Relaxed structures from a DFT study of these cases:
- MoCl5 adsorbed on a full inhibitor layer of methanesulfonic acid (bound by MeSO3H + OH* → CH3SO3* + H2O; 3.6 per nm²) on amorphous Al2O3 with 7.2 OH per nm²
- the reaction [CH3O3S]* + MoCl5 → Cl* + [CH3O3S]MoCl4 at a full inhibitor layer of methanesulfonic acid (bound by MeSO3H + OH* → CH3SO3* + H2O; 3.6 per nm²) on amorphous Al2O3 with 7.2 OH per nm²
- the reaction O-H* + MoCl5 → O-MoCl4* + HCl at a full inhibitor layer of methanesulfonic acid (bound by MeSO3H + OH* → CH3SO3* + H2O; 3.6 per nm²) on amorphous Al2O3 with 7.2 OH per nm²
- the reaction MoCl5 → MoCl4* + Cl* at a full inhibitor layer of methanesulfonic acid (bound by MeSO3H + OH* → CH3SO3* + H2O; 3.6 per nm²) on amorphous Al2O3 with 7.2 OH per nm²
- MoCl5 adsorbed on a full inhibitor layer of methanesulfonic acid (bound by MeSO3H + OH* → CH3SO3* + H2O; 3.6 per nm²), less one molecule per cell, on amorphous Al2O3 with 7.2 OH per nm²
- the reaction MoCl5 → MoCl4* + Cl* at a full inhibitor layer of methanesulfonic acid (bound by MeSO3H + OH* → CH3SO3* + H2O; 3.6 per nm²), less one molecule per cell, on amorphous Al2O3 with 7.2 OH per nm²
- the reaction O-H* + MoCl5 → O-MoCl4* + HCl at a full inhibitor layer of methanesulfonic acid (bound by MeSO3H + OH* → CH3SO3* + H2O; 3.6 per nm²), less one molecule per cell, on amorphous Al2O3 with 7.2 OH per nm²
- the reaction [CH3O3S]* + MoCl5 → Cl* + [CH3O3S]MoCl4 at a full inhibitor layer of methanesulfonic acid (bound by MeSO3H + OH* → CH3SO3* + H2O; 3.6 per nm²), less one molecule per cell, on amorphous Al2O3 with 7.2 OH per nm²

They can include metastable forms and reference structures, such as a clean host or a free molecule. Learned potentials proposed many of the starting structures, and made any amorphous part.

A slab (Al36C4Cl5H22MoO69S4, net moment 1 μB), relaxed in r2SCAN+rVV10 with the first 52 atoms held:
141
Lattice="10.3634 0 0 -0.0736 10.699 0 0 0 30" pbc="T T F"
H 0.559 4.656 6
H 9.607 0.713 6.199
H 5.632 10.403 6.731
O 0.467 5.129 6.829
O 9.748 10.666 6.761
H 9.216 6.821 7.071
O 5.081 10.394 7.52
H 5.85 3.325 7.611
H 1.074 0.032 7.696
O 8.667 6.339 7.703
O 9.895 2.857 7.856
O 7.309 9.059 7.923
O 7.394 1.112 8.008
O 5.21 2.731 8.013
O 2.407 3.369 8.13
Al 9.449 4.684 8.081
Al 1.776 5.05 8.104
O 2.843 6.349 8.106
Al 8.641 10.293 8.097
O 1.708 0.529 8.281
Al 1.059 2.227 8.485
Al 5.694 1.061 8.626
O 7.882 4.029 8.639
O 9.609 8.793 8.656
Al 8.473 2.212 8.85
Al 5.698 9.097 8.78
Al 8.071 7.672 8.858
O 3.776 9.044 9.201
Al 3.864 3.176 9.336
O 0.419 4.942 9.326
O 9.387 0.712 9.424
Al 3.141 7.388 9.432
O 4.031 1.361 9.509
O 6.329 7.542 9.528
Al 2.936 10.63 9.5
O 5.972 10.427 9.972
Al 6.879 4.149 10.114
O 0.801 2.328 10.245
O 5.134 4.168 10.174
Al 10.305 8.272 10.16
O 1.593 7.613 10.329
O 9.011 7.104 10.36
O 7.605 2.534 10.503
O 2.728 4.054 10.619
Al 0.226 0.58 10.739
O 4.096 6.629 10.674
Al 0.954 4.024 10.781
O 1.936 10.629 10.955
O 7.274 5.504 11.122
Al 5.875 6.843 11.183
O 9.971 9.604 11.252
Al 4.009 4.947 11.604
Al 8.899 5.886 11.696
Al 5.891 10.113 11.657
O 10.012 4.456 11.919
Al 2.029 7.278 12.042
Al 8.1 1.918 12.076
O 9.779 1.337 12.211
O 6.367 8.481 12.203
O 7.012 0.577 12.526
O 2.423 5.627 12.507
O 5.206 6.004 12.645
O 0.367 7.471 12.681
Al 2.595 10.526 12.652
O 4.481 10.644 12.723
O 4.473 3.611 12.791
Al 10.154 9.171 12.932
O 2.762 8.645 12.999
O 2.298 1.652 13.067
O 7.685 3.242 13.154
O 8.62 5.933 13.451
Al 0.57 1.405 13.593
O 0.918 10.362 13.573
Al 6.041 3.576 13.744
Al 5.879 0.542 13.919
Al 3.604 2.504 13.909
Al 9.362 4.248 13.9
Al 7.104 8.535 13.922
O 8.845 8.617 13.9
Al 2.148 5.288 14.222
O 5.297 2.065 14.421
Al 5.078 6.235 14.383
Al 9.895 6.935 14.352
O 10.042 2.568 14.543
O 0.45 5.325 14.497
O 3.326 6.583 14.725
Al 2.619 8.195 14.732
O 6.467 7.21 14.818
O 2.765 3.761 14.862
O 6.498 9.944 14.856
O 5.946 4.816 14.95
O 0.94 7.927 15.161
O 3.092 0.997 15.379
O 8.431 4.216 15.504
Al 7.437 5.722 15.626
H 2.324 3.514 15.738
O 8.944 6.78 15.888
O 3.264 9.364 15.903
Al 8.893 2.56 15.993
H 0.683 8.292 16.062
O 7.569 1.435 16.174
O 10.292 0.403 16.341
S 3.613 0.068 16.373
H 8.775 7.55 16.443
O 5.037 0.218 16.593
Al 6.847 10.532 16.636
H 6.382 2.456 16.895
O 4.571 6.683 16.942
O 8.401 9.58 16.918
O 1.678 3.138 17.047
H 0.105 5.501 17.268
O 6.917 6.179 17.323
S 9.772 10.087 17.288
O 0.297 8.932 17.391
Cl 5.469 3.179 17.547
O 9.683 2.861 17.57
O 6.095 8.485 17.554
H 1.784 0.538 17.655
S 5.755 7.068 17.685
C 2.824 0.34 17.882
S 0.659 3.366 18.07
C 0.428 5.102 18.23
H 3.295 1.234 18.3
O 6.68 0.22 18.522
H 1.379 5.529 18.543
H 2.912 10.18 18.531
C 9.729 0.054 18.894
H 9.093 0.933 18.873
H 10.027 5.268 18.987
H 0.359 0.349 19.225
O 0.958 2.788 19.343
H 5.456 5.573 19.415
C 5.519 6.659 19.372
H 9.245 9.982 19.544
H 4.603 7.13 19.714
H 6.362 7.034 19.951
Mo 6.27 0.306 20.195
Cl 4.362 9.584 20.527
Cl 4.724 1.964 20.619
Cl 7.816 1.771 21.077
Cl 7.402 9.322 21.246

A slab (Al36C4Cl4H21MoO69S4, net moment 1 μB), relaxed in r2SCAN+rVV10 with the first 52 atoms held:
139
Lattice="10.3634 0 0 -0.0736 10.699 0 0 0 30" pbc="T T F"
H 0.559 4.656 6
H 9.607 0.713 6.199
H 5.632 10.403 6.731
O 0.467 5.129 6.829
O 9.748 10.666 6.761
H 9.216 6.821 7.071
O 5.081 10.394 7.52
H 5.85 3.325 7.611
H 1.074 0.032 7.696
O 8.667 6.339 7.703
O 9.895 2.857 7.856
O 7.309 9.059 7.923
O 7.394 1.112 8.008
O 5.21 2.731 8.013
O 2.407 3.369 8.13
Al 9.449 4.684 8.081
Al 1.776 5.05 8.104
O 2.843 6.349 8.106
Al 8.641 10.293 8.097
O 1.708 0.529 8.281
Al 1.059 2.227 8.485
Al 5.694 1.061 8.626
O 7.882 4.029 8.639
O 9.609 8.793 8.656
Al 8.473 2.212 8.85
Al 5.698 9.097 8.78
Al 8.071 7.672 8.858
O 3.776 9.044 9.201
Al 3.864 3.176 9.336
O 0.419 4.942 9.326
O 9.387 0.712 9.424
Al 3.141 7.388 9.432
O 4.031 1.361 9.509
O 6.329 7.542 9.528
Al 2.936 10.63 9.5
O 5.972 10.427 9.972
Al 6.879 4.149 10.114
O 0.801 2.328 10.245
O 5.134 4.168 10.174
Al 10.305 8.272 10.16
O 1.593 7.613 10.329
O 9.011 7.104 10.36
O 7.605 2.534 10.503
O 2.728 4.054 10.619
Al 0.226 0.58 10.739
O 4.096 6.629 10.674
Al 0.954 4.024 10.781
O 1.936 10.629 10.955
O 7.274 5.504 11.122
Al 5.875 6.843 11.183
O 9.971 9.604 11.252
Al 4.009 4.947 11.604
Al 8.901 5.894 11.698
Al 5.827 10.212 11.731
O 10.022 4.46 11.932
Al 8.139 1.915 12.041
Al 2.035 7.26 12.039
O 9.808 1.35 12.205
O 6.337 8.499 12.201
O 4.42 0.007 12.489
O 7.121 0.568 12.613
O 2.47 5.631 12.552
O 5.242 5.962 12.628
Al 2.614 10.506 12.606
O 0.365 7.444 12.678
O 4.504 3.585 12.771
Al 10.157 9.157 12.925
O 2.769 8.589 13.005
O 2.301 1.641 13.068
O 7.724 3.205 13.181
O 8.636 5.906 13.472
Al 0.611 1.389 13.569
O 0.921 10.339 13.573
Al 6.053 3.589 13.706
Al 3.722 2.354 13.841
Al 9.419 4.242 13.88
Al 7.099 8.509 13.863
O 8.855 8.578 13.897
Al 6.678 0.831 14.341
Al 2.216 5.229 14.256
Al 5.116 6.201 14.337
Al 9.939 6.915 14.349
O 5.435 2.039 14.383
O 10.09 2.559 14.529
O 0.502 5.296 14.503
Al 2.696 8.159 14.721
O 2.87 3.677 14.829
O 3.411 6.531 14.816
O 6.478 7.186 14.811
O 6.549 9.855 14.874
O 5.962 4.792 14.974
O 1.015 7.88 15.172
O 3.224 0.999 15.367
O 8.455 4.205 15.513
Al 7.46 5.73 15.592
H 2.413 3.395 15.663
O 7.724 1.212 15.757
O 3.483 9.345 15.795
Al 8.9 2.537 15.897
O 8.975 6.751 15.896
H 0.786 8.136 16.114
S 3.769 0.042 16.314
H 8.82 7.551 16.414
O 0.142 0.184 16.453
O 5.173 0.263 16.626
Al 6.921 10.252 16.643
O 1.597 3.05 17.013
O 8.548 9.447 16.966
H 10.304 5.322 17.306
O 6.857 6.256 17.313
O 4.505 6.916 17.415
O 6.206 8.642 17.41
S 9.932 9.883 17.373
H 1.87 0.324 17.545
O 9.613 2.62 17.518
O 0.391 8.681 17.496
C 2.913 0.197 17.806
S 5.849 7.251 17.788
S 0.575 3.182 18.038
H 3.295 1.101 18.282
C 0.242 4.894 18.262
O 7.025 0.409 18.353
H 3.033 10.011 18.408
H 1.158 5.355 18.631
Cl 5.199 2.913 18.722
H 9.418 0.781 19.007
H 9.805 4.984 18.994
C 9.827 10.51 19.006
O 0.883 2.573 19.296
H 0.481 10.621 19.376
C 6.027 7.195 19.535
H 9.278 9.787 19.605
Mo 6.489 1.257 19.758
H 7.052 7.453 19.791
H 5.789 6.181 19.853
H 5.336 7.918 19.965
Cl 7.894 2.952 20.384
Cl 4.528 0.462 20.665
Cl 7.444 10.68 21.422

A slab (Al36C4Cl5H22MoO69S4, net moment 1 μB), relaxed in r2SCAN+rVV10 with the first 52 atoms held:
141
Lattice="10.3634 0 0 -0.0736 10.699 0 0 0 30" pbc="T T F"
H 0.559 4.656 6
H 9.607 0.713 6.199
H 5.632 10.403 6.731
O 0.467 5.129 6.829
O 9.748 10.666 6.761
H 9.216 6.821 7.071
O 5.081 10.394 7.52
H 5.85 3.325 7.611
H 1.074 0.032 7.696
O 8.667 6.339 7.703
O 9.895 2.857 7.856
O 7.309 9.059 7.923
O 7.394 1.112 8.008
O 5.21 2.731 8.013
O 2.407 3.369 8.13
Al 9.449 4.684 8.081
Al 1.776 5.05 8.104
O 2.843 6.349 8.106
Al 8.641 10.293 8.097
O 1.708 0.529 8.281
Al 1.059 2.227 8.485
Al 5.694 1.061 8.626
O 7.882 4.029 8.639
O 9.609 8.793 8.656
Al 8.473 2.212 8.85
Al 5.698 9.097 8.78
Al 8.071 7.672 8.858
O 3.776 9.044 9.201
Al 3.864 3.176 9.336
O 0.419 4.942 9.326
O 9.387 0.712 9.424
Al 3.141 7.388 9.432
O 4.031 1.361 9.509
O 6.329 7.542 9.528
Al 2.936 10.63 9.5
O 5.972 10.427 9.972
Al 6.879 4.149 10.114
O 0.801 2.328 10.245
O 5.134 4.168 10.174
Al 10.305 8.272 10.16
O 1.593 7.613 10.329
O 9.011 7.104 10.36
O 7.605 2.534 10.503
O 2.728 4.054 10.619
Al 0.226 0.58 10.739
O 4.096 6.629 10.674
Al 0.954 4.024 10.781
O 1.936 10.629 10.955
O 7.274 5.504 11.122
Al 5.875 6.843 11.183
O 9.971 9.604 11.252
Al 4.009 4.947 11.604
Al 5.9 10.092 11.637
Al 8.884 5.932 11.719
O 10.054 4.556 11.938
Al 8.043 1.847 12.082
Al 2.003 7.259 12.07
O 9.737 1.284 12.212
O 6.396 8.442 12.204
O 4.417 10.537 12.538
O 6.875 0.594 12.553
O 2.465 5.622 12.556
O 5.216 5.997 12.633
O 0.328 7.46 12.687
Al 2.569 10.438 12.683
O 4.503 3.603 12.753
Al 10.113 9.149 12.911
O 2.778 8.531 13.1
O 7.662 3.163 13.158
O 2.331 1.461 13.326
O 8.616 5.97 13.509
O 0.927 10.242 13.54
Al 0.376 1.238 13.743
Al 3.576 2.548 13.798
Al 6.051 3.439 13.754
Al 9.599 4.361 13.835
Al 5.564 0.376 13.942
Al 7.096 8.453 13.909
O 8.841 8.617 13.964
O 0.072 2.872 14.339
Al 2.21 5.274 14.271
Al 5.115 6.156 14.347
O 5.177 1.998 14.435
Al 9.906 7.014 14.446
O 0.539 5.495 14.535
O 6.671 9.992 14.741
Al 2.642 8.102 14.842
O 2.833 3.742 14.879
O 5.994 4.737 14.924
O 3.412 6.498 14.855
O 6.427 7.176 14.886
O 9.461 0.765 15.005
O 4.027 10.409 15.006
O 0.924 8.001 15.264
O 8.604 4.172 15.39
Al 7.535 5.614 15.462
Al 8.052 0.018 15.704
Al 9.162 2.512 15.683
H 2.391 3.512 15.758
O 8.866 6.776 15.909
H 0.678 8.565 16.043
O 7.564 1.663 16.189
O 3.21 8.765 16.426
H 1.965 0.575 16.501
S 3.909 10.096 16.474
H 6.829 1.994 16.75
H 9.01 7.052 16.833
C 2.856 0.548 17.127
O 8.239 9.647 17.082
H 3.377 1.505 17.171
O 1.837 3.481 17.173
O 5.125 10.099 17.208
O 10.009 2.422 17.276
O 0.297 9.6 17.3
O 5.429 2.435 17.72
Cl 7.175 5.273 17.786
Cl 3.991 5.807 17.859
H 10.125 5.162 17.95
S 9.411 9.273 17.976
H 2.572 0.222 18.125
S 0.764 3.055 18.068
O 9.276 7.891 18.368
C 0.074 4.509 18.764
H 9.336 0.646 19.052
O 1.174 2.163 19.117
S 5.732 2.502 19.142
H 9.583 4.227 19.377
H 0.852 4.981 19.361
Cl 5.974 8.046 19.387
C 9.231 10.307 19.377
O 7.098 2.244 19.508
H 4.878 0.386 19.624
Mo 5.532 5.819 19.56
O 5.24 3.829 19.717
H 3.635 1.679 19.798
H 8.275 10.068 19.838
C 4.666 1.387 19.995
H 10.056 10.09 20.052
Cl 7.303 5.548 20.996
H 4.889 1.462 21.057
Cl 3.945 6.09 21.169

A slab (Al36C3ClH19O66S3), relaxed in r2SCAN+rVV10 with the first 52 atoms held:
128
Lattice="10.3634 0 0 -0.0736 10.699 0 0 0 30" pbc="T T F"
H 0.559 4.656 6
H 9.607 0.713 6.199
H 5.632 10.403 6.731
O 0.467 5.129 6.829
O 9.748 10.666 6.761
H 9.216 6.821 7.071
O 5.081 10.394 7.52
H 5.85 3.325 7.611
H 1.074 0.032 7.696
O 8.667 6.339 7.703
O 9.895 2.857 7.856
O 7.309 9.059 7.923
O 7.394 1.112 8.008
O 5.21 2.731 8.013
O 2.407 3.369 8.13
Al 9.449 4.684 8.081
Al 1.776 5.05 8.104
O 2.843 6.349 8.106
Al 8.641 10.293 8.097
O 1.708 0.529 8.281
Al 1.059 2.227 8.485
Al 5.694 1.061 8.626
O 7.882 4.029 8.639
O 9.609 8.793 8.656
Al 8.473 2.212 8.85
Al 5.698 9.097 8.78
Al 8.071 7.672 8.858
O 3.776 9.044 9.201
Al 3.864 3.176 9.336
O 0.419 4.942 9.326
O 9.387 0.712 9.424
Al 3.141 7.388 9.432
O 4.031 1.361 9.509
O 6.329 7.542 9.528
Al 2.936 10.63 9.5
O 5.972 10.427 9.972
Al 6.879 4.149 10.114
O 0.801 2.328 10.245
O 5.134 4.168 10.174
Al 10.305 8.272 10.16
O 1.593 7.613 10.329
O 9.011 7.104 10.36
O 7.605 2.534 10.503
O 2.728 4.054 10.619
Al 0.226 0.58 10.739
O 4.096 6.629 10.674
Al 0.954 4.024 10.781
O 1.936 10.629 10.955
O 7.274 5.504 11.122
Al 5.875 6.843 11.183
O 9.971 9.604 11.252
Al 4.009 4.947 11.604
Al 5.904 10.095 11.643
Al 8.891 5.925 11.699
O 10.049 4.545 11.924
Al 8.052 1.854 12.079
Al 2.004 7.265 12.076
O 9.739 1.283 12.211
O 6.399 8.443 12.204
O 6.874 0.61 12.553
O 2.461 5.624 12.56
O 5.212 5.991 12.635
O 4.422 10.538 12.561
O 4.511 3.591 12.736
O 0.342 7.476 12.702
Al 2.569 10.435 12.688
Al 10.11 9.148 12.918
O 2.789 8.529 13.121
O 7.687 3.181 13.158
O 2.336 1.463 13.329
O 8.636 5.998 13.46
O 0.927 10.246 13.54
Al 0.389 1.252 13.733
Al 6.063 3.467 13.73
Al 3.589 2.548 13.793
Al 9.528 4.376 13.827
Al 5.574 0.386 13.949
Al 7.088 8.424 13.919
O 8.838 8.634 13.993
O 0.046 2.89 14.316
Al 2.181 5.265 14.268
O 5.203 2.017 14.44
Al 5.112 6.155 14.353
Al 9.865 6.998 14.455
O 0.511 5.482 14.554
O 6.678 9.993 14.738
O 2.821 3.733 14.868
O 5.965 4.724 14.928
O 3.395 6.47 14.884
O 6.378 7.197 14.914
Al 2.631 8.074 14.854
O 9.478 0.771 15.005
O 4.039 10.482 15.069
O 0.912 7.979 15.282
O 8.566 4.163 15.419
Al 9.183 2.518 15.664
Al 7.437 5.544 15.733
Al 8.012 10.681 15.674
H 2.398 3.503 15.757
O 8.822 6.745 15.933
H 0.677 8.555 16.053
O 7.602 1.633 16.215
O 3.234 8.762 16.418
S 3.945 10.084 16.511
H 1.989 0.552 16.693
H 6.879 2.003 16.724
H 8.952 7.076 16.837
O 8.279 9.663 17.089
O 10.062 2.443 17.238
O 1.942 3.397 17.208
O 5.17 10.051 17.233
C 2.917 0.513 17.259
H 3.414 1.481 17.285
H 10.269 5.256 17.3
O 0.337 9.594 17.315
Cl 6.758 5.407 17.791
S 0.741 3.208 18.024
S 9.445 9.293 17.989
H 2.714 0.17 18.272
C 0.051 4.801 18.28
O 9.287 7.927 18.418
H 9.458 4.704 18.791
H 0.759 5.373 18.876
H 9.503 0.694 19.025
O 0.966 2.542 19.274
C 9.289 10.368 19.366
H 8.303 10.214 19.798
H 10.068 10.101 20.077

A molecule (CCl4H3MoO3S, net moment 1 μB), relaxed in r2SCAN+rVV10:
13
CCl4H3MoO3S
C -0.232 -2.26 0.719
S -0.659 -0.948 -0.38
O 0.384 0.138 0.081
O -0.341 -1.333 -1.722
O -1.98 -0.486 -0.073
H 0.804 -2.538 0.544
H -0.897 -3.089 0.484
H -0.386 -1.924 1.741
Mo 0.573 2.081 -0.239
Cl 0.567 1.718 -2.425
Cl 2.499 1.869 0.883
Cl 0.953 4.325 -0.52
Cl -1.286 2.449 0.907

A slab (Al36C3Cl5H20MoO67S3, net moment 1 μB), relaxed in r2SCAN+rVV10 with the first 52 atoms held:
135
Lattice="10.3634 0 0 -0.0736 10.699 0 0 0 27.5" pbc="T T F"
H 0.559 4.656 6
H 9.607 0.713 6.199
H 5.632 10.403 6.731
O 0.467 5.129 6.829
O 9.748 10.666 6.761
H 9.216 6.821 7.071
O 5.081 10.394 7.52
H 5.85 3.325 7.611
H 1.074 0.032 7.696
O 8.667 6.339 7.703
O 9.895 2.857 7.856
O 7.309 9.059 7.923
O 7.394 1.112 8.008
O 5.21 2.731 8.013
O 2.407 3.369 8.13
Al 9.449 4.684 8.081
Al 1.776 5.05 8.104
O 2.843 6.349 8.106
Al 8.641 10.293 8.097
O 1.708 0.529 8.281
Al 1.059 2.227 8.485
Al 5.694 1.061 8.626
O 7.882 4.029 8.639
O 9.609 8.793 8.656
Al 8.473 2.212 8.85
Al 5.698 9.097 8.78
Al 8.071 7.672 8.858
O 3.776 9.044 9.201
Al 3.864 3.176 9.336
O 0.419 4.942 9.326
O 9.387 0.712 9.424
Al 3.141 7.388 9.432
O 4.031 1.361 9.509
O 6.329 7.542 9.528
Al 2.936 10.63 9.5
O 5.972 10.427 9.972
Al 6.879 4.149 10.114
O 0.801 2.328 10.245
O 5.134 4.168 10.174
Al 10.305 8.272 10.16
O 1.593 7.613 10.329
O 9.011 7.104 10.36
O 7.605 2.534 10.503
O 2.728 4.054 10.619
Al 0.226 0.58 10.739
O 4.096 6.629 10.674
Al 0.954 4.024 10.781
O 1.936 10.629 10.955
O 7.274 5.504 11.122
Al 5.875 6.843 11.183
O 9.971 9.604 11.252
Al 4.009 4.947 11.604
Al 5.912 10.107 11.647
Al 8.882 5.931 11.736
O 10.084 4.568 11.967
Al 1.99 7.265 12.041
Al 8.036 1.816 12.096
O 9.757 1.3 12.22
O 6.402 8.447 12.218
O 4.396 10.529 12.523
O 6.886 0.561 12.579
O 2.496 5.666 12.564
O 5.223 5.993 12.629
Al 2.552 10.439 12.641
O 0.333 7.483 12.714
O 4.525 3.583 12.777
O 2.785 8.556 12.932
Al 10.112 9.172 12.912
O 2.31 1.477 13.217
O 7.657 3.092 13.219
O 8.679 5.98 13.539
O 0.939 10.241 13.543
Al 0.423 1.233 13.744
Al 3.524 2.551 13.774
Al 6.04 3.344 13.791
Al 9.684 4.421 13.875
Al 7.117 8.474 13.918
Al 5.361 0.226 14.029
O 8.863 8.666 14.007
Al 2.298 5.437 14.294
Al 5.204 6.152 14.343
O 0.195 2.904 14.382
O 5.057 1.89 14.48
Al 9.985 7.072 14.481
O 0.613 5.554 14.58
O 2.605 3.75 14.734
Al 2.838 8.337 14.696
H 1.654 3.373 14.772
O 6.59 9.99 14.784
O 9.389 0.815 14.914
O 6.046 4.698 14.898
O 3.522 6.649 14.864
O 6.517 7.158 14.872
O 3.828 9.835 14.992
O 1.14 8.089 15.268
O 8.701 4.167 15.432
Al 7.594 5.614 15.522
Al 7.999 0.071 15.658
Al 9.214 2.496 15.683
O 8.965 6.789 15.938
H 3.769 10.153 15.911
H 0.838 8.637 16.028
O 1.891 1.385 16.052
O 7.646 1.71 16.305
H 7.048 2.189 16.919
H 9.079 7.023 16.872
O 8.041 9.637 17.008
H 1.638 4.205 17.079
O 10.262 2.174 17.225
S 1.372 1.896 17.3
O 7.039 5.613 17.271
O 0.078 9.597 17.29
Cl 4.574 0.937 17.549
O 4.684 5.012 17.53
H 3.148 3.42 17.632
C 2.065 3.448 17.735
Cl 3.046 8.776 17.873
O 6.446 3.372 18.032
S 6.028 4.768 17.998
S 9.186 9.318 17.96
O 1.64 0.994 18.447
O 9.019 7.982 18.474
H 1.78 3.64 18.768
H 9.093 0.777 18.854
C 8.93 10.471 19.262
Mo 3.322 10.669 19.283
C 6.155 5.386 19.645
H 5.878 6.439 19.628
H 7.93 10.296 19.653
H 7.181 5.263 19.984
H 9.686 10.298 20.023
Cl 5.131 9.685 20.211
H 5.468 4.813 20.263
Cl 3.706 1.858 20.568
Cl 1.764 9.808 20.691

A slab (Al36C3Cl5H20MoO67S3, net moment 1 μB), relaxed in r2SCAN+rVV10 with the first 52 atoms held:
135
Lattice="10.3634 0 0 -0.0736 10.699 0 0 0 27.5" pbc="T T F"
H 0.559 4.656 6
H 9.607 0.713 6.199
H 5.632 10.403 6.731
O 0.467 5.129 6.829
O 9.748 10.666 6.761
H 9.216 6.821 7.071
O 5.081 10.394 7.52
H 5.85 3.325 7.611
H 1.074 0.032 7.696
O 8.667 6.339 7.703
O 9.895 2.857 7.856
O 7.309 9.059 7.923
O 7.394 1.112 8.008
O 5.21 2.731 8.013
O 2.407 3.369 8.13
Al 9.449 4.684 8.081
Al 1.776 5.05 8.104
O 2.843 6.349 8.106
Al 8.641 10.293 8.097
O 1.708 0.529 8.281
Al 1.059 2.227 8.485
Al 5.694 1.061 8.626
O 7.882 4.029 8.639
O 9.609 8.793 8.656
Al 8.473 2.212 8.85
Al 5.698 9.097 8.78
Al 8.071 7.672 8.858
O 3.776 9.044 9.201
Al 3.864 3.176 9.336
O 0.419 4.942 9.326
O 9.387 0.712 9.424
Al 3.141 7.388 9.432
O 4.031 1.361 9.509
O 6.329 7.542 9.528
Al 2.936 10.63 9.5
O 5.972 10.427 9.972
Al 6.879 4.149 10.114
O 0.801 2.328 10.245
O 5.134 4.168 10.174
Al 10.305 8.272 10.16
O 1.593 7.613 10.329
O 9.011 7.104 10.36
O 7.605 2.534 10.503
O 2.728 4.054 10.619
Al 0.226 0.58 10.739
O 4.096 6.629 10.674
Al 0.954 4.024 10.781
O 1.936 10.629 10.955
O 7.274 5.504 11.122
Al 5.875 6.843 11.183
O 9.971 9.604 11.252
Al 4.009 4.947 11.604
Al 5.908 10.094 11.644
Al 8.882 5.936 11.725
O 10.088 4.588 11.955
Al 1.998 7.255 12.047
Al 8.025 1.821 12.096
O 9.737 1.29 12.206
O 6.408 8.445 12.229
O 4.409 10.544 12.531
O 6.885 0.542 12.6
O 2.499 5.646 12.588
O 5.224 5.999 12.63
O 0.35 7.498 12.72
Al 2.564 10.454 12.651
O 4.531 3.577 12.753
O 2.796 8.562 12.916
Al 10.129 9.184 12.913
O 7.619 3.09 13.203
O 2.317 1.498 13.284
O 8.697 6.024 13.515
O 0.947 10.27 13.53
Al 0.412 1.275 13.721
Al 3.544 2.578 13.786
Al 6.029 3.37 13.804
Al 9.704 4.453 13.864
Al 7.129 8.468 13.93
Al 5.454 0.27 13.99
O 8.874 8.691 14.018
O 0.117 2.921 14.315
Al 2.306 5.409 14.326
Al 5.187 6.17 14.341
O 5.07 1.899 14.486
Al 9.982 7.085 14.477
O 0.624 5.573 14.603
Al 2.836 8.341 14.68
O 6.617 9.98 14.825
O 2.892 3.839 14.875
O 6.019 4.724 14.911
O 3.514 6.67 14.858
O 6.507 7.166 14.901
O 9.466 0.812 14.951
O 3.804 9.841 14.991
O 1.131 8.114 15.255
O 8.667 4.219 15.382
Al 8.062 0.076 15.644
Al 9.187 2.545 15.616
Al 7.566 5.62 15.552
H 2.458 3.389 15.674
O 8.944 6.808 15.946
H 3.743 10.177 15.899
H 0.852 8.745 15.961
O 7.59 1.72 16.153
H 6.915 2.197 16.685
O 2.009 2.38 16.717
H 0.772 4.967 16.944
H 9.113 7.094 16.857
O 8.286 9.773 17.08
O 0.358 9.813 17.217
O 10.001 2.496 17.256
O 7.03 5.467 17.324
O 5.939 3.264 17.517
S 1.04 2.773 17.746
Cl 3.121 8.231 17.728
Cl 4.33 0.554 17.826
O 4.639 5.322 17.794
C 1.121 4.532 17.883
S 5.912 4.655 17.938
S 9.511 9.452 17.929
H 2.157 4.804 18.091
O 9.413 8.076 18.367
H 0.466 4.84 18.697
Cl 6.182 8.159 18.828
H 9.416 0.833 18.982
O 1.243 2.175 19.033
Mo 4.458 9.47 19.166
C 9.342 10.5 19.326
H 7.33 4.167 19.745
C 6.353 4.638 19.65
H 8.412 10.241 19.829
H 6.377 5.655 20.032
H 10.202 10.325 19.969
H 5.596 4.051 20.166
Cl 5.666 0.119 20.662
Cl 2.922 9.082 20.757
